Relaxed surfaces of BaIn2P2 (P63/mmc)

Miller indices refer to the conventional cell with roughly a = 4.2 Å, c = 18.5 Å. A slab's termination, or an adsorbate's site, needn't be the most stable one. Unless it was free, the lattice is the bulk crystal's, which may come from another functional.

A (10-10) slab (6 Ba, 12 In and 12 P atoms), relaxed in r2SCAN+rVV10:
30
Lattice="4.1769 0 0 0 18.3489 0 0 0 27.8576" pbc="T T F"
In 2.088 3.203 8.626
In 2.088 5.971 8.626
P 0 1.842 9.017
P 0 7.333 9.017
Ba 2.088 9.573 10.21
Ba 2.088 17.951 10.21
In 0 3.154 11.505
In 0 6.021 11.505
P 0 11.332 11.595
P 0 16.191 11.595
P 2.088 2.024 12.552
P 2.088 7.151 12.552
In 2.088 12.361 12.795
In 2.088 15.162 12.795
Ba 0 0 13.929
Ba 0 9.174 13.929
In 2.088 3.187 15.062
In 2.088 5.988 15.062
P 2.088 11.198 15.306
P 2.088 16.325 15.306
P 0 2.157 16.262
P 0 7.017 16.262
In 0 12.328 16.353
In 0 15.195 16.353
Ba 2.088 0.398 17.648
Ba 2.088 8.776 17.648
P 0 11.016 18.84
P 0 16.507 18.84
In 2.088 12.378 19.231
In 2.088 15.145 19.231

A (10-11) slab (12 Ba, 24 In and 24 P atoms), relaxed in r2SCAN+rVV10 with the first 24 atoms held:
60
Lattice="8.3537 0 0 2.0884 18.7021 0 0 0 28.0104" pbc="T T F"
P 4.177 15.003 12.04
P 8.354 15.003 12.04
In 2.088 10.972 12.475
In 6.265 10.972 12.475
Ba 4.177 7.602 13.039
Ba 8.354 7.602 13.039
In 2.088 13.699 13.012
In 6.265 13.699 13.012
In 2.088 1.505 13.066
In 6.265 1.505 13.066
In 2.088 4.231 13.604
In 6.265 4.231 13.604
P 4.177 0.201 14.038
P 8.354 0.201 14.038
P 2.088 9.436 14.63
P 6.265 9.436 14.63
Ba 4.177 16.603 14.814
Ba 8.354 16.603 14.814
P 4.177 5.068 14.998
P 8.354 5.068 14.998
P 2.088 14.303 15.589
P 6.265 14.303 15.589
In 4.177 10.273 16.024
In 8.354 10.273 16.024
P 5.203 6.769 8.229
P 7.339 6.775 8.239
Ba 6.264 9.676 9.058
Ba 2.085 8.356 9.428
In 4.198 2.334 10.138
In 8.333 2.333 10.139
In 4.348 5.134 10.076
In 8.188 5.132 10.08
P 6.265 0.824 10.464
P 2.089 0.877 10.473
P 4.127 10.114 11.102
P 8.403 10.115 11.102
Ba 2.091 17.108 11.151
Ba 6.263 17.112 11.157
P 2.091 5.818 11.34
P 6.267 5.806 11.64
In 4.178 13.055 16.527
In 8.353 13.055 16.526
In 4.21 0.632 16.68
In 8.321 0.631 16.679
Ba 2.088 6.793 16.659
Ba 6.266 6.773 16.652
In 0.649 3.311 16.76
In 3.523 3.309 16.756
P 4.177 18.142 17.642
P 8.353 18.175 17.67
P 4.184 8.543 18.206
P 8.347 8.543 18.207
Ba 2.093 16.102 18.52
Ba 6.26 16.098 18.515
In 2.088 9.728 18.977
In 6.265 9.742 18.972
P 4.175 13.787 19.225
P 8.355 13.79 19.223
In 2.087 12.395 19.401
In 6.267 12.404 19.416

A (21-30) slab (16 Ba, 32 In and 32 P atoms), relaxed in r2SCAN+rVV10:
80
Lattice="11.0509 0 0 0 18.3489 0 0 0 27.1933" pbc="T T F"
P 4.79 1.908 8.325
P 4.79 7.267 8.325
In 2.71 3.21 8.515
In 2.71 5.964 8.515
Ba 7.049 9.392 8.618
Ba 7.049 18.131 8.618
P 9.412 11.167 9.231
P 9.412 16.357 9.231
P 0.809 1.953 9.684
P 0.809 7.221 9.684
In 9.708 3.222 9.812
In 9.708 5.953 9.812
Ba 3.126 9.356 10.002
Ba 3.126 18.167 10.002
In 0.213 12.408 10.235
In 0.213 15.115 10.235
In 5.499 3.168 10.516
In 5.499 6.006 10.516
P 5.522 11.245 10.578
P 5.522 16.278 10.578
P 7.839 1.997 10.976
P 7.839 7.178 10.976
In 7.843 12.358 11.013
In 7.843 15.165 11.013
Ba 10.248 9.225 11.535
Ba 10.248 18.298 11.535
In 1.612 3.179 12.016
In 1.612 5.995 12.016
P 1.604 11.291 12.099
P 1.604 16.232 12.099
P 3.95 2.064 12.388
P 3.95 7.111 12.388
In 4.061 12.36 12.447
In 4.061 15.164 12.447
Ba 6.296 9.258 12.898
Ba 6.296 18.266 12.898
In 8.68 3.181 13.271
In 8.68 5.993 13.271
P 8.689 11.329 13.401
P 8.689 16.194 13.401
P 11.045 2.155 13.792
P 11.045 7.02 13.792
In 0.003 12.356 13.923
In 0.003 15.168 13.923
Ba 2.387 0.083 14.295
Ba 2.387 9.091 14.295
In 4.622 3.185 14.747
In 4.622 5.989 14.747
P 4.733 11.238 14.806
P 4.733 16.285 14.806
P 7.078 2.117 15.094
P 7.078 7.058 15.094
In 7.07 12.354 15.177
In 7.07 15.169 15.177
Ba 9.486 0.05 15.658
Ba 9.486 9.124 15.658
In 0.84 3.183 16.181
In 0.84 5.991 16.181
P 0.844 11.171 16.217
P 0.844 16.352 16.217
P 3.161 2.071 16.615
P 3.161 7.104 16.615
In 3.184 12.343 16.677
In 3.184 15.181 16.677
In 8.47 3.233 16.958
In 8.47 5.941 16.958
Ba 5.556 0.181 17.192
Ba 5.556 8.993 17.192
In 10.026 12.396 17.382
In 10.026 15.127 17.382
P 7.874 11.128 17.51
P 7.874 16.396 17.51
P 10.321 1.992 17.962
P 10.321 7.182 17.962
Ba 1.634 0.218 18.575
Ba 1.634 8.957 18.575
In 5.973 12.385 18.679
In 5.973 15.139 18.679
P 3.893 11.082 18.868
P 3.893 16.441 18.868

A (20-21) slab (12 Ba, 24 In and 24 P atoms), relaxed in r2SCAN+rVV10 with the first 25 atoms held:
60
Lattice="4.1769 0 0 2.0884 36.8756 0 0 0 28.972" pbc="T T F"
P 4.177 10.754 12.293
P 2.088 1.505 12.593
Ba 2.088 27.036 12.686
P 4.177 15.691 12.779
P 2.088 6.442 13.079
In 4.177 20.97 13.3
In 2.088 11.721 13.6
In 4.177 23.735 13.572
Ba 2.088 36.166 13.586
In 2.088 14.487 13.872
P 4.177 29.014 14.093
P 2.088 19.766 14.393
Ba 4.177 8.421 14.486
P 4.177 33.951 14.579
P 2.088 24.703 14.879
In 2.088 2.354 15.1
In 2.088 5.12 15.372
Ba 4.177 17.551 15.386
In 2.088 29.981 15.4
In 2.088 32.747 15.672
P 2.088 10.399 15.893
P 4.177 1.15 16.193
Ba 4.177 26.681 16.286
P 2.088 15.336 16.379
P 4.177 6.087 16.679
In 2.088 3.004 8.697
P 4.177 1.619 8.972
In 2.088 5.732 8.966
P 4.177 7.028 9.508
Ba 4.177 36.209 9.829
In 2.088 21.181 10.349
P 2.088 29.889 10.538
In 2.088 23.897 10.605
P 4.177 19.837 10.728
Ba 2.088 9.134 10.833
P 2.088 34.263 10.959
P 4.177 25.165 11.217
In 4.177 2.671 11.585
Ba 2.088 17.57 11.682
In 4.177 30.214 11.829
In 4.177 5.498 11.857
In 4.177 33.203 12.044
In 2.088 20.666 16.966
In 4.177 11.346 17.112
In 2.088 23.46 17.343
Ba 4.177 35.969 17.315
In 4.177 14.171 17.391
P 2.088 28.629 17.671
P 4.177 19.468 17.984
Ba 2.088 7.714 18.142
P 2.088 33.598 18.181
P 4.177 24.491 18.585
In 4.177 32.072 18.604
Ba 2.088 17.554 19.085
In 4.177 29.28 19.226
P 4.177 9.819 19.462
Ba 2.088 26.328 19.897
In 2.088 11.125 19.996
P 4.177 15.239 19.987
In 2.088 13.856 20.264

A (20-21) slab (12 Ba, 24 In and 24 P atoms), relaxed in r2SCAN+rVV10 with the first 25 atoms held:
60
Lattice="4.1769 0 0 2.0884 36.8756 0 0 0 28.972" pbc="T T F"
P 4.177 10.754 12.293
P 2.088 1.505 12.593
Ba 2.088 27.036 12.686
P 4.177 15.691 12.779
P 2.088 6.442 13.079
In 4.177 20.97 13.3
In 2.088 11.721 13.6
In 4.177 23.735 13.572
Ba 2.088 36.166 13.586
In 2.088 14.487 13.872
P 4.177 29.014 14.093
P 2.088 19.766 14.393
Ba 4.177 8.421 14.486
P 4.177 33.951 14.579
P 2.088 24.703 14.879
In 2.088 2.354 15.1
In 2.088 5.12 15.372
Ba 4.177 17.551 15.386
In 2.088 29.981 15.4
In 2.088 32.747 15.672
P 2.088 10.399 15.893
P 4.177 1.15 16.193
Ba 4.177 26.681 16.286
P 2.088 15.336 16.379
P 4.177 6.087 16.679
In 2.088 2.992 8.693
P 4.177 1.607 8.978
In 2.088 5.719 8.968
P 4.177 7.02 9.508
Ba 4.177 36.19 9.834
In 2.088 21.181 10.342
In 2.088 23.895 10.598
P 2.088 29.689 10.565
P 4.177 19.838 10.733
Ba 2.088 9.125 10.83
P 2.088 34.249 10.976
P 4.177 25.155 11.223
In 4.177 2.669 11.581
Ba 2.088 17.575 11.68
In 4.177 30.227 11.798
In 4.177 5.495 11.855
In 4.177 33.167 12.048
In 2.088 20.658 16.964
In 4.177 11.346 17.116
In 2.088 23.456 17.33
Ba 4.177 35.967 17.305
In 4.177 14.172 17.396
P 2.088 28.623 17.683
P 4.177 19.466 17.987
Ba 2.088 7.717 18.144
P 2.088 33.597 18.194
P 4.177 24.486 18.583
In 4.177 32.085 18.614
Ba 2.088 17.545 19.086
In 4.177 29.29 19.203
P 4.177 9.82 19.463
Ba 2.088 26.302 19.902
In 2.088 11.124 20.003
P 4.177 15.236 19.99
In 2.088 13.853 20.274
